Relaxed structures from a DFT study of these cases:
- Cl in place of one Mo atom 2.3 Å below the Mo/Si-terminated tetragonal MoSi2(110) surface
- Cl in place of one Mo atom 4.6 Å below the Mo/Si-terminated tetragonal MoSi2(110) surface

They can include metastable forms, forms that only their symmetry keeps from distorting, and reference structures, such as a clean host or a free molecule. Many lattices were held, and may come from another functional. Learned potentials proposed many of the starting structures, and made any amorphous part.

A slab (1 Cl, 17 Mo and 36 Si atoms), relaxed in rev-vdW-DF2 with the first 18 atoms held:
54
Lattice="7.8727 0 0 -3.9298 6.8142 0 0 0 24.9" pbc="T T F"
Si -0.647 1.121 5.5
Mo 1.969 1.136 5.5
Si 4.585 1.15 5.5
Mo -1.965 3.407 5.5
Si 0.651 3.421 5.5
Si 3.292 3.393 5.5
Si -3.283 5.693 5.5
Si -0.642 5.664 5.5
Mo 1.974 5.678 5.5
Mo 0 0 7.773
Si 2.616 0.014 7.773
Si -1.318 2.286 7.773
Si 1.322 2.257 7.773
Mo 3.938 2.271 7.773
Si -2.612 4.529 7.773
Mo 0.004 4.543 7.773
Si 2.62 4.557 7.773
Si 1.327 6.8 7.773
Mo 1.965 1.134 10.036
Si 4.585 1.15 10.047
Si 7.225 1.122 10.045
Mo -1.961 3.41 10.041
Si 0.653 3.419 10.037
Si 3.291 3.393 10.049
Si -3.283 5.692 10.043
Si -0.643 5.668 10.04
Mo 1.973 5.679 10.053
Mo 0.012 0.009 12.323
Si 2.623 0.021 12.303
Si 5.254 0 12.348
Si 1.329 2.26 12.301
Mo 3.932 2.269 12.307
Si 6.546 2.273 12.309
Mo -0.005 4.538 12.316
Si 5.245 4.53 12.305
Si 2.63 4.55 12.343
Si 0.634 3.434 14.55
Si -0.626 5.642 14.535
Si 7.224 1.119 14.6
Mo 1.996 1.159 14.603
Mo 5.889 3.398 14.556
Mo 1.984 5.675 14.605
Si 4.588 5.691 14.608
Si 4.579 1.177 14.69
Si 3.307 3.377 14.661
Mo -0.048 4.515 16.723
Si -1.326 6.632 16.668
Mo 0.039 0.035 16.769
Si -1.314 2.296 16.806
Si 1.255 2.361 16.765
Si 5.223 4.477 16.838
Si 2.577 4.619 16.919
Si 1.337 6.78 16.902
Cl 1.431 1.225 18.763

A slab (1 Cl, 17 Mo and 36 Si atoms), relaxed in rev-vdW-DF2 with the first 18 atoms held:
54
Lattice="7.8727 0 0 -3.9298 6.8142 0 0 0 24.9" pbc="T T F"
Si -0.647 1.121 5.5
Mo 1.969 1.136 5.5
Si 4.585 1.15 5.5
Mo -1.965 3.407 5.5
Si 0.651 3.421 5.5
Si 3.292 3.393 5.5
Si -3.283 5.693 5.5
Si -0.642 5.664 5.5
Mo 1.974 5.678 5.5
Mo 0 0 7.773
Si 2.616 0.014 7.773
Si -1.318 2.286 7.773
Si 1.322 2.257 7.773
Mo 3.938 2.271 7.773
Si -2.612 4.529 7.773
Mo 0.004 4.543 7.773
Si 2.62 4.557 7.773
Si 1.327 6.8 7.773
Si -0.647 1.123 10.045
Mo 1.966 1.133 10.034
Mo -1.961 3.409 10.036
Si 0.653 3.419 10.045
Si -3.282 5.691 10.045
Si -0.644 5.667 10.043
Mo 1.974 5.678 10.048
Si 4.585 1.149 10.051
Si 3.292 3.392 10.05
Mo 0.011 0.006 12.315
Si 2.623 0.017 12.309
Si 1.331 2.262 12.31
Mo 3.937 2.268 12.304
Si 6.547 2.276 12.309
Mo -0.006 4.536 12.313
Si 2.631 4.543 12.34
Si 5.248 4.529 12.309
Si 1.321 6.812 12.339
Si -0.65 1.126 14.582
Mo 1.993 1.141 14.593
Si 0.651 3.43 14.562
Mo 5.892 3.404 14.561
Si -3.279 5.691 14.591
Si -0.638 5.66 14.576
Mo 1.982 5.68 14.566
Si 4.57 1.166 14.689
Si 3.307 3.367 14.687
Mo -0.006 0.011 16.736
Mo -0.014 4.519 16.723
Si 1.119 2.263 16.758
Si 6.491 2.294 16.808
Si -2.569 4.596 16.843
Si 2.612 4.558 16.848
Si 2.624 0.007 16.894
Si 1.364 6.673 16.865
Cl 2.925 0.953 18.846

A slab (1 Cl, 17 Mo and 36 Si atoms), relaxed in rev-vdW-DF2 with the first 18 atoms held:
54
Lattice="7.8727 0 0 -3.9298 6.8142 0 0 0 24.9" pbc="T T F"
Si -0.647 1.121 5.5
Mo 1.969 1.136 5.5
Si 4.585 1.15 5.5
Mo -1.965 3.407 5.5
Si 0.651 3.421 5.5
Si 3.292 3.393 5.5
Si -3.283 5.693 5.5
Si -0.642 5.664 5.5
Mo 1.974 5.678 5.5
Mo 0 0 7.773
Si 2.616 0.014 7.773
Si -1.318 2.286 7.773
Si 1.322 2.257 7.773
Mo 3.938 2.271 7.773
Si -2.612 4.529 7.773
Mo 0.004 4.543 7.773
Si 2.62 4.557 7.773
Si 1.327 6.8 7.773
Mo 1.965 1.134 10.041
Si 4.585 1.15 10.047
Si 7.223 1.124 10.04
Mo -1.961 3.41 10.036
Si 0.652 3.421 10.043
Si 3.292 3.393 10.049
Si -3.282 5.69 10.037
Si -0.642 5.665 10.045
Mo 1.973 5.679 10.053
Mo 0.009 0.005 12.316
Si 2.631 0.015 12.309
Si 1.329 2.271 12.305
Mo 3.943 2.276 12.307
Si 6.545 2.282 12.303
Mo -0.009 4.536 12.323
Si 2.621 4.545 12.344
Si 5.255 4.524 12.301
Si 1.316 6.809 12.347
Si 7.238 1.096 14.535
Si -3.286 5.713 14.549
Mo 1.987 1.148 14.557
Si 0.654 3.422 14.607
Mo 5.874 3.396 14.603
Si -0.64 5.665 14.601
Mo 1.97 5.668 14.605
Si 4.564 1.169 14.688
Si 3.297 3.371 14.66
Mo 0.051 0.031 16.722
Si -1.148 2.196 16.668
Si 2.603 0.012 16.807
Si 1.38 2.262 16.838
Mo -0.046 4.524 16.768
Si -2.67 4.637 16.762
Si 2.588 4.625 16.92
Si 1.339 6.78 16.904
Cl -1.771 3.895 18.757

A slab (1 Cl, 17 Mo and 36 Si atoms), relaxed in rev-vdW-DF2 with the first 18 atoms held:
54
Lattice="7.8727 0 0 -3.9298 6.8142 0 0 0 24.9" pbc="T T F"
Si -0.647 1.121 5.5
Mo 1.969 1.136 5.5
Si 4.585 1.15 5.5
Mo -1.965 3.407 5.5
Si 0.651 3.421 5.5
Si 3.292 3.393 5.5
Si -3.283 5.693 5.5
Si -0.642 5.664 5.5
Mo 1.974 5.678 5.5
Mo 0 0 7.773
Si 2.616 0.014 7.773
Si -1.318 2.286 7.773
Si 1.322 2.257 7.773
Mo 3.938 2.271 7.773
Si -2.612 4.529 7.773
Mo 0.004 4.543 7.773
Si 2.62 4.557 7.773
Si 1.327 6.8 7.773
Mo -1.956 3.403 10.004
Si -0.648 5.673 10.029
Si 4.575 5.702 10.028
Si -0.641 1.12 10.058
Mo 1.982 1.145 10.054
Si 4.594 1.159 10.068
Si 0.657 3.408 10.056
Si 3.283 3.403 10.065
Mo 1.963 5.672 10.058
Si -2.605 4.568 12.146
Si 2.615 0.004 12.324
Mo 3.961 2.291 12.326
Si 6.56 2.269 12.276
Mo -0.039 4.536 12.292
Si 1.324 6.811 12.333
Mo 3.941 6.785 12.318
Si 1.336 2.276 12.383
Si 2.574 4.516 12.444
Mo 1.924 1.033 14.542
Si -0.096 3.291 14.538
Si 4.397 0.957 14.621
Si -0.678 5.627 14.617
Mo 1.898 5.768 14.575
Si 7.152 1.056 14.667
Cl 4.831 3.43 14.658
Si 4.444 5.772 14.691
Si 2.142 3.425 15.323
Mo 3.947 2.329 16.689
Mo 0.026 4.486 16.749
Mo -3.915 6.79 16.841
Si -1.301 6.791 16.935
Si 5.249 0.019 16.968
Si -1.279 2.295 17.064
Si 1.327 2.113 17.305
Si -2.535 4.527 17.316
Si 2.602 4.675 17.39

A slab (1 Cl, 17 Mo and 36 Si atoms), relaxed in rev-vdW-DF2 with the first 18 atoms held:
54
Lattice="7.8727 0 0 -3.9298 6.8142 0 0 0 24.9" pbc="T T F"
Si -0.647 1.121 5.5
Mo 1.969 1.136 5.5
Si 4.585 1.15 5.5
Mo -1.965 3.407 5.5
Si 0.651 3.421 5.5
Si 3.292 3.393 5.5
Si -3.283 5.693 5.5
Si -0.642 5.664 5.5
Mo 1.974 5.678 5.5
Mo 0 0 7.773
Si 2.616 0.014 7.773
Si -1.318 2.286 7.773
Si 1.322 2.257 7.773
Mo 3.938 2.271 7.773
Si -2.612 4.529 7.773
Mo 0.004 4.543 7.773
Si 2.62 4.557 7.773
Si 1.327 6.8 7.773
Si 7.231 1.091 10
Mo -1.967 3.413 10.03
Si 0.664 3.417 10.036
Si -0.645 5.676 10.047
Mo 1.977 1.141 10.051
Si 4.584 1.144 10.055
Si 3.304 3.396 10.08
Si -3.283 5.694 10.051
Mo 1.969 5.674 10.056
Si -1.195 2.27 12.113
Mo 7.851 0.011 12.314
Mo 3.966 2.284 12.341
Mo 0.012 4.543 12.293
Si -2.6 4.608 12.292
Si 2.628 0.021 12.351
Si 1.35 2.279 12.354
Si 2.635 4.543 12.369
Si 1.3 6.781 12.361
Cl 5.668 2.577 14.215
Mo 1.896 1.103 14.559
Si -0.849 5.404 14.604
Mo 1.934 5.627 14.602
Si 7.292 0.877 14.68
Si 0.634 3.423 14.664
Si 4.548 5.558 14.668
Si 3.122 3.341 14.781
Si 4.309 0.743 14.955
Mo -0.094 4.486 16.794
Mo 3.889 6.76 16.82
Mo 3.817 2.213 16.902
Si 1.243 2.18 17.025
Si 2.516 4.52 17.033
Si 5.2 4.455 17.016
Si -1.417 6.761 17.001
Si 1.306 6.698 17.129
Si 6.494 2.287 17.215

A slab (1 Cl, 17 Mo and 36 Si atoms), relaxed in rev-vdW-DF2 with the first 18 atoms held:
54
Lattice="7.8727 0 0 -3.9298 6.8142 0 0 0 24.9" pbc="T T F"
Si -0.647 1.121 5.5
Mo 1.969 1.136 5.5
Si 4.585 1.15 5.5
Mo -1.965 3.407 5.5
Si 0.651 3.421 5.5
Si 3.292 3.393 5.5
Si -3.283 5.693 5.5
Si -0.642 5.664 5.5
Mo 1.974 5.678 5.5
Mo 0 0 7.773
Si 2.616 0.014 7.773
Si -1.318 2.286 7.773
Si 1.322 2.257 7.773
Mo 3.938 2.271 7.773
Si -2.612 4.529 7.773
Mo 0.004 4.543 7.773
Si 2.62 4.557 7.773
Si 1.327 6.8 7.773
Mo 1.975 1.139 10.031
Si 4.598 1.149 10.039
Mo -1.964 3.407 10.025
Si 0.646 3.412 10.042
Si 3.297 3.404 10.039
Si -0.654 5.664 10.042
Mo 1.968 5.675 10.028
Si -0.652 1.132 10.076
Si -3.277 5.683 10.076
Mo 0.004 0.002 12.311
Si 5.252 0.001 12.299
Si 1.312 2.279 12.3
Mo 3.929 2.266 12.273
Mo 0.015 4.549 12.29
Si 2.631 4.546 12.299
Si -1.301 6.808 12.3
Si 6.534 2.317 12.446
Si 5.278 4.495 12.446
Mo 1.938 1.118 14.517
Si 4.598 1.178 14.549
Si 3.321 3.39 14.549
Mo 2 5.694 14.52
Si -0.648 1.131 14.597
Si 0.595 3.448 14.598
Si -0.647 5.604 14.598
Si -3.275 5.686 14.596
Si 2.779 0.088 16.704
Mo 3.944 2.275 16.653
Si 1.467 2.362 16.705
Mo 0.052 0.028 16.824
Mo 0.115 4.608 16.812
Si 2.664 4.613 16.82
Si 1.397 6.811 16.82
Cl 5.805 3.346 17.664
Si -0.07 1.909 18.417
Si -2.307 5.794 18.414

A slab (1 Cl, 17 Mo and 36 Si atoms), relaxed in rev-vdW-DF2 with the first 18 atoms held:
54
Lattice="7.8727 0 0 -3.9298 6.8142 0 0 0 24.9" pbc="T T F"
Si -0.647 1.121 5.5
Mo 1.969 1.136 5.5
Si 4.585 1.15 5.5
Mo -1.965 3.407 5.5
Si 0.651 3.421 5.5
Si 3.292 3.393 5.5
Si -3.283 5.693 5.5
Si -0.642 5.664 5.5
Mo 1.974 5.678 5.5
Mo 0 0 7.773
Si 2.616 0.014 7.773
Si -1.318 2.286 7.773
Si 1.322 2.257 7.773
Mo 3.938 2.271 7.773
Si -2.612 4.529 7.773
Mo 0.004 4.543 7.773
Si 2.62 4.557 7.773
Si 1.327 6.8 7.773
Mo 1.96 1.129 10.027
Si 4.585 1.174 9.968
Si 0.658 3.423 10.039
Si -0.633 5.682 10.045
Si 4.588 5.679 10.044
Si -0.652 1.13 10.054
Mo -1.961 3.405 10.056
Si 3.31 3.351 10.111
Mo 1.972 5.696 10.068
Mo 7.864 0.011 12.334
Si -1.218 2.337 12.344
Si 1.298 2.274 12.294
Mo 0.028 4.547 12.327
Si -1.488 6.574 12.264
Si 2.683 4.443 12.38
Si 5.177 4.356 12.375
Si 1.478 6.566 12.379
Cl 3.954 1.516 12.838
Mo 2.091 1.17 14.535
Mo -1.876 3.442 14.643
Mo 2.056 5.685 14.65
Si -0.525 1.17 14.656
Si 0.731 3.445 14.663
Si -3.196 5.727 14.675
Si -0.576 5.672 14.694
Si 3.383 3.486 14.804
Si 4.857 1.084 15.012
Mo 0.121 0.054 16.79
Mo 0.085 4.554 16.817
Si 1.419 2.26 16.91
Mo 4.004 2.289 16.87
Si 2.693 0.05 16.986
Si -1.239 2.337 17.027
Si -2.505 4.551 16.992
Si 2.702 4.601 17.012
Si 1.473 6.741 17.166

A slab (1 Cl, 17 Mo and 36 Si atoms), relaxed in rev-vdW-DF2 with the first 18 atoms held:
54
Lattice="7.8727 0 0 -3.9298 6.8142 0 0 0 24.9" pbc="T T F"
Si -0.647 1.121 5.5
Mo 1.969 1.136 5.5
Si 4.585 1.15 5.5
Mo -1.965 3.407 5.5
Si 0.651 3.421 5.5
Si 3.292 3.393 5.5
Si -3.283 5.693 5.5
Si -0.642 5.664 5.5
Mo 1.974 5.678 5.5
Mo 0 0 7.773
Si 2.616 0.014 7.773
Si -1.318 2.286 7.773
Si 1.322 2.257 7.773
Mo 3.938 2.271 7.773
Si -2.612 4.529 7.773
Mo 0.004 4.543 7.773
Si 2.62 4.557 7.773
Si 1.327 6.8 7.773
Mo 1.963 1.133 10.039
Si 7.214 1.125 10.024
Mo -1.959 3.411 10.039
Si 0.662 3.418 10.025
Si -0.639 5.676 10.024
Mo 1.975 5.676 10.026
Si 4.587 5.682 10.025
Si 4.571 1.175 10.145
Si 3.308 3.365 10.142
Mo 7.867 0.001 12.313
Si -1.247 2.301 12.276
Si 1.266 2.252 12.283
Mo 0.006 4.548 12.313
Si -2.579 4.574 12.283
Si 2.598 4.595 12.303
Si -1.364 6.774 12.276
Si 1.354 6.752 12.293
Cl 3.955 2.242 13.269
Si -0.626 1.135 14.628
Mo 2.012 1.164 14.555
Si 0.629 3.413 14.625
Mo 5.862 3.384 14.555
Si -3.265 5.708 14.625
Si -0.665 5.653 14.628
Mo 1.973 5.679 14.611
Si 4.695 0.958 15.084
Si 3.187 3.575 15.058
Mo 0.034 0.021 16.764
Mo -0.031 4.524 16.764
Mo 3.936 2.275 16.913
Si 2.59 0.017 16.995
Si 1.308 2.237 16.987
Si -1.308 2.309 16.994
Si -2.587 4.531 16.987
Si 2.581 4.626 17.203
Si 1.37 6.726 17.232
